Relaxed surfaces of MgSe (P63/mmc)

Miller indices refer to the conventional cell with roughly a = 3.9 Å, c = 12.7 Å. A slab's termination, or an adsorbate's site, needn't be the most stable one. Unless it was free, the lattice is the bulk crystal's, which may come from another functional.

A (10-10) slab (16 Mg and 16 Se atoms), relaxed in r2SCAN:
32
Lattice="3.8589 0 0 0 12.7276 0 0 0 28.8016" pbc="T T F"
Se 1.929 9.546 7.21
Mg 0 8.082 8.35
Mg 0 11.009 8.35
Se 1.929 0.024 9.322
Se 1.929 6.339 9.322
Mg 0 1.368 10.558
Mg 0 4.996 10.558
Se 0 9.546 10.638
Se 1.929 3.182 11.385
Mg 1.929 7.907 11.565
Mg 1.929 11.185 11.565
Se 0 6.378 12.775
Se 0 12.713 12.775
Mg 1.929 1.6 13.79
Mg 1.929 4.763 13.79
Se 1.929 9.546 13.929
Se 0 3.182 14.873
Mg 0 7.964 15.012
Mg 0 11.127 15.012
Se 1.929 0.014 16.027
Se 1.929 6.35 16.027
Mg 0 1.543 17.237
Mg 0 4.821 17.237
Se 0 9.546 17.417
Se 1.929 3.182 18.163
Mg 1.929 7.731 18.244
Mg 1.929 11.36 18.244
Se 0 6.388 19.479
Se 0 12.703 19.479
Mg 1.929 1.718 20.452
Mg 1.929 4.645 20.452
Se 0 3.182 21.591

A (11-28) slab (36 Mg and 36 Se atoms), relaxed in r2SCAN:
72
Lattice="6.6838 0 0 0 20.0062 0 0 0 24.1638" pbc="T T F"
Se 1.385 3.586 7.106
Se 3.266 8.581 7.07
Se 5.299 13.589 7.106
Se 3.418 18.584 7.07
Mg 2.482 1.052 7.426
Mg 4.202 11.055 7.426
Mg 2.212 6.084 7.474
Mg 4.472 16.087 7.474
Se 0.004 6.989 8.346
Se 6.68 16.992 8.346
Se 4.608 2.059 8.387
Se 2.076 12.062 8.387
Mg 5.93 4.356 8.46
Mg 1.257 9.412 8.511
Mg 0.754 14.359 8.46
Mg 5.427 19.415 8.511
Mg 4.465 8.06 9.447
Mg 2.219 18.063 9.447
Se 1.068 0.514 9.543
Se 5.616 10.517 9.543
Mg 2.341 3.148 9.61
Se 3.523 5.545 9.62
Mg 4.343 13.152 9.61
Se 3.161 15.548 9.62
Mg 1.097 6.57 10.794
Mg 5.587 16.573 10.794
Mg 5.514 1.574 10.851
Se 0.07 4.037 10.924
Se 2.279 9.045 10.91
Mg 1.169 11.577 10.851
Se 6.613 14.04 10.924
Se 4.405 19.048 10.91
Mg 2.159 0.028 12.059
Se 3.342 2.56 12.082
Mg 4.524 5.092 12.105
Se 5.614 7.561 12.082
Mg 4.524 10.031 12.059
Se 3.342 12.563 12.082
Mg 2.159 15.095 12.105
Se 1.07 17.565 12.082
Se 6.613 1.083 13.24
Se 0.07 11.086 13.24
Mg 1.169 3.546 13.313
Se 2.279 6.078 13.254
Mg 5.514 13.549 13.313
Se 4.405 16.081 13.254
Mg 1.097 8.553 13.37
Mg 5.587 18.556 13.37
Se 3.523 9.578 14.544
Se 3.161 19.581 14.544
Mg 4.343 1.971 14.554
Se 5.616 4.605 14.621
Mg 2.341 11.974 14.554
Se 1.068 14.609 14.621
Mg 4.465 7.063 14.717
Mg 2.219 17.066 14.717
Mg 0.754 0.764 15.703
Mg 1.257 5.711 15.652
Mg 5.93 10.767 15.703
Mg 5.427 15.714 15.652
Se 2.076 3.061 15.777
Se 0.004 8.134 15.818
Se 4.608 13.064 15.777
Se 6.68 18.137 15.818
Mg 4.202 4.067 16.738
Mg 2.212 9.039 16.69
Mg 2.482 14.07 16.738
Mg 4.472 19.042 16.69
Se 5.299 1.534 17.058
Se 3.266 6.542 17.094
Se 1.385 11.537 17.058
Se 3.418 16.545 17.094

A (10-11) slab (32 Mg and 32 Se atoms), relaxed in r2SCAN:
64
Lattice="7.7178 0 0 1.9294 13.159 0 0 0 27.2493" pbc="T T F"
Se 7.72 0.518 6.973
Se 3.95 9.744 7.351
Se 7.674 9.734 7.361
Mg 1.954 11.3 7.82
Mg 5.813 7.994 8.181
Mg 1.951 8.236 8.295
Se 7.722 6.136 8.69
Se 3.85 6.204 8.69
Mg 1.656 1.151 8.775
Mg 6.059 1.155 8.768
Mg 5.801 10.82 8.954
Se 3.856 2.481 9.465
Mg 1.971 4.55 9.469
Mg 5.748 4.574 9.516
Se 7.712 2.694 10.093
Se 3.888 12.282 10.326
Se 7.677 12.297 10.335
Se 1.927 8.891 10.807
Se 5.798 8.894 10.784
Mg 3.829 7.102 11.271
Mg 7.754 7.074 11.25
Mg 3.851 0.341 11.739
Mg 7.717 0.318 11.822
Se 1.969 5.235 12.003
Se 5.754 5.292 12.044
Mg 3.818 10.203 12.165
Mg 7.759 10.198 12.162
Mg 7.716 3.465 12.687
Mg 3.86 3.486 12.794
Se 1.948 1.656 13.234
Se 5.768 1.682 13.248
Se 5.792 11.435 13.616
Se 1.926 11.488 13.633
Se 3.84 8.108 14.015
Se 7.739 8.082 14.001
Mg 1.928 6.278 14.455
Mg 5.79 6.299 14.563
Mg 3.9 12.72 15.084
Mg 7.676 12.725 15.088
Se 3.82 4.529 15.246
Se 7.752 4.472 15.205
Mg 5.789 9.446 15.427
Mg 1.937 9.423 15.51
Mg 1.959 2.662 15.979
Mg 5.752 2.69 15.999
Se 3.862 0.873 16.442
Se 7.709 0.87 16.465
Se 3.83 10.641 16.923
Se 7.759 10.626 16.914
Se 5.794 7.07 17.156
Mg 7.759 5.19 17.733
Mg 3.818 5.214 17.78
Se 1.932 7.283 17.784
Mg 1.917 12.104 18.296
Mg 4.132 8.613 18.474
Mg 7.447 8.609 18.481
Se 1.938 3.56 18.559
Se 5.785 3.628 18.559
Mg 3.837 1.528 18.954
Mg 7.693 1.77 19.068
Mg 5.764 11.623 19.429
Se 1.838 0.02 19.899
Se 5.832 0.031 19.888
Se 5.786 9.246 20.277

A (21-30) slab (36 Mg and 36 Se atoms), relaxed in r2SCAN:
72
Lattice="10.2097 0 0 0 12.7276 0 0 0 26.1091" pbc="T T F"
Se 2.586 9.546 7.086
Se 6.503 0.08 7.949
Se 6.503 6.284 7.949
Mg 4.372 7.898 7.965
Mg 4.372 11.193 7.965
Se 9.066 9.546 8.23
Se 0.324 3.182 8.513
Mg 8.552 1.553 8.759
Mg 8.552 4.811 8.759
Mg 0.928 8.086 8.925
Mg 0.928 11.005 8.925
Se 2.845 0.037 9.262
Se 2.845 6.327 9.262
Mg 5.093 1.354 9.771
Mg 5.093 5.01 9.771
Mg 7.513 7.978 9.78
Se 5.29 9.546 9.785
Mg 7.513 11.113 9.78
Se 7.06 3.182 10.15
Se 9.509 6.415 10.523
Se 9.509 12.676 10.523
Mg 1.338 1.628 10.763
Mg 1.338 4.736 10.763
Se 1.562 9.546 11.081
Se 3.562 3.182 11.154
Mg 3.65 7.885 11.433
Mg 3.65 11.206 11.433
Se 5.845 6.392 11.837
Se 5.845 12.699 11.837
Se 8.116 9.546 12.181
Mg 7.955 1.588 12.292
Mg 7.955 4.776 12.292
Se 10.144 3.182 12.555
Mg 0.024 7.939 12.722
Mg 0.024 11.152 12.722
Se 2.188 0 13.055
Se 2.188 6.364 13.055
Mg 4.352 1.575 13.387
Mg 4.352 4.789 13.387
Se 4.441 9.546 13.555
Mg 6.63 7.951 13.817
Mg 6.63 11.14 13.817
Se 6.469 3.182 13.928
Se 8.74 0.028 14.272
Se 8.74 6.336 14.272
Mg 0.726 1.521 14.676
Mg 0.726 4.843 14.676
Se 2.814 3.182 15.028
Se 0.814 9.546 14.955
Mg 3.038 7.991 15.346
Mg 3.038 11.1 15.346
Se 5.076 0.051 15.586
Se 5.076 6.313 15.586
Se 7.525 9.546 15.959
Mg 7.072 1.614 16.329
Se 9.295 3.182 16.324
Mg 7.072 4.75 16.329
Mg 9.492 7.718 16.338
Mg 9.492 11.374 16.338
Se 1.531 6.401 16.847
Se 1.531 12.691 16.847
Mg 3.448 1.722 17.184
Mg 3.448 4.642 17.184
Mg 6.033 7.917 17.35
Mg 6.033 11.174 17.35
Se 4.052 9.546 17.596
Se 5.52 3.182 17.879
Mg 0.004 1.534 18.144
Mg 0.004 4.829 18.144
Se 8.083 6.444 18.16
Se 8.083 12.647 18.16
Se 1.79 3.182 19.023
